Relaxed structures: SiSTe

In SiSTe, one Si atom in 12 was replaced by Al, Sb or Pb. All runs used one cell of 36 atoms, in which the atoms and the lattice relaxed.

SiSTe (P-1), relaxed in rev-vdW-DF2 (VASP):
{"group": "P-1", "cell": {"a": 6.668, "b": 7.386, "c": 7.651, "alpha": 90.06, "beta": 90.01, "gamma": 113.81}, "sites": [["S", "2i", 0.0163, 0.1874, 0.8778], ["S", "2i", 0.4835, 0.8127, 0.3773], ["Si", "2i", 0.1397, 0.1328, 0.1247], ["Si", "2i", 0.3603, 0.8672, 0.6245], ["Te", "2i", 0.056, 0.2895, 0.3926], ["Te", "2i", 0.4441, 0.7104, 0.8919]]}

Al substituting for Si in SiSTe (P-1), 1 in 12, spin-polarized, relaxed in rev-vdW-DF2 (VASP):
36
Lattice="-2.5317 7.5844 6.0687 -6.7487 -7.3287 0.872 5.4695 -8.1982 6.0595" pbc="T T T"
Al -6.189 -6.305 1.671
Si -1.534 -2.989 2.491
Te -2.988 -1.008 3.071
S -2.14 -4.912 3.286
Te -2.61 -8.724 3.374
S 0.431 -2.882 3.403
S -6.693 -2.552 3.951
Si -0.16 -4.823 4.166
Te -5.8 -6.408 4.253
Si -7.291 -4.486 4.753
Si -2.709 -1.168 5.585
Si -2.219 -8.841 5.874
Te -4.134 4.295 6.019
S 3.914 -7.552 6.104
Te -3.833 -3.329 6.27
S -0.697 -0.888 6.339
S -3.61 0.615 6.407
Te -0.563 3.128 6.442
Te -3.25 -11.063 6.576
S -0.197 -8.542 6.592
S -3.128 -7.074 6.712
Te -0.013 -4.596 6.705
S -7.8 -0.573 6.817
Te 0.305 -12.169 6.947
Si -1.587 0.912 7.132
Si -1.103 -6.767 7.425
Si 3.55 -3.503 8.267
Si -3.674 -3.097 8.805
Te 2.039 -1.578 8.843
S 2.95 -5.435 9.033
S -4.255 -5.028 9.596
Te -1.223 0.804 9.634
S -1.686 -2.992 9.654
Te -0.816 -6.884 9.936
Si -2.283 -4.899 10.501
Si 2.397 -1.651 11.367

Sb substituting for Si in SiSTe (P-1), 1 in 12, spin-polarized, relaxed in rev-vdW-DF2 (VASP):
36
Lattice="-1.784 7.7996 6.7013 -7.877 -8.0779 0.3148 4.6597 -7.0475 5.3115" pbc="T T T"
Te -5.31 -5.228 0.54
Sb -7.731 -6.594 1.306
Si -1.883 -2.753 2.174
Te -3.487 -8.226 2.59
Te -2.926 -0.558 2.869
S 0.129 -3.052 2.955
S -2.815 -4.494 3.065
S -7.253 -3.443 3.686
Si -0.808 -4.798 3.798
Te -6.882 -7.324 4.013
Si -0.223 2.854 4.279
S 2.647 -6.09 4.728
Si -3.318 -8.44 5.15
Si -2.895 -0.77 5.428
Te -4.8 -10.426 5.715
S -3.936 -6.516 5.934
Te -4.456 -2.675 6.037
S -1.359 -8.526 6.078
S -3.511 1.175 6.164
Te -0.528 -4.62 6.298
S -0.971 -0.856 6.432
Te -4.032 4.818 6.385
Te -0.129 3.099 6.796
Si -1.984 -6.605 6.881
S -8.829 -1.066 7.179
Si -1.602 1.079 7.187
Si -4.611 -10.254 8.251
Si -4.096 -2.559 8.542
Te 2.041 -0.055 8.505
S 2.431 -3.995 8.737
S -2.042 -2.826 9.162
Te -1.896 -6.797 9.422
S -4.949 -4.334 9.416
Te -1.654 0.731 9.737
Si -2.898 -4.581 10.098
Si 1.884 -0.111 11.05

Pb substituting for Si in SiSTe (P-1), 1 in 12, relaxed in rev-vdW-DF2 (VASP):
36
Lattice="-2.6345 7.6365 6.1324 -6.7206 -7.2803 0.8691 5.6593 -8.3326 6.1907" pbc="T T T"
Si -1.431 -3.093 2.669
Te -2.891 -1.085 3.154
Te -2.467 -8.781 3.488
S -2.028 -4.983 3.518
S 0.557 -2.943 3.467
S -6.715 -2.465 3.964
Si 0.007 -4.891 4.274
Te -5.792 -6.292 4.4
Si -7.298 -4.399 4.799
Si -2.693 -1.295 5.697
Si -2.083 -8.871 6.001
S 3.41 -8.249 6.166
Te -4.104 3.96 6.234
Te -3.851 -3.427 6.433
S -0.696 -0.866 6.445
S -3.687 0.464 6.482
Te -0.897 3.26 6.474
Te -3.092 -11.077 6.719
S -0.068 -8.534 6.699
Te 1.291 -11.822 6.818
S -3.027 -7.11 6.83
Te 0.167 -4.636 6.79
S -8.192 -0.479 6.971
Si -1.684 0.901 7.198
Si -0.993 -6.761 7.497
Pb -1.019 -14.037 7.751
Si -3.585 -3.056 8.945
Te 2.048 -1.808 9.034
S 3.148 -5.584 9.107
Si -3.03 -10.879 9.279
S -1.505 -2.836 9.484
Te -1.188 0.81 9.682
Te -0.61 -6.816 10.002
S -3.967 -4.937 9.963
Si -1.881 -4.697 10.516
Si 2.259 -1.876 11.572
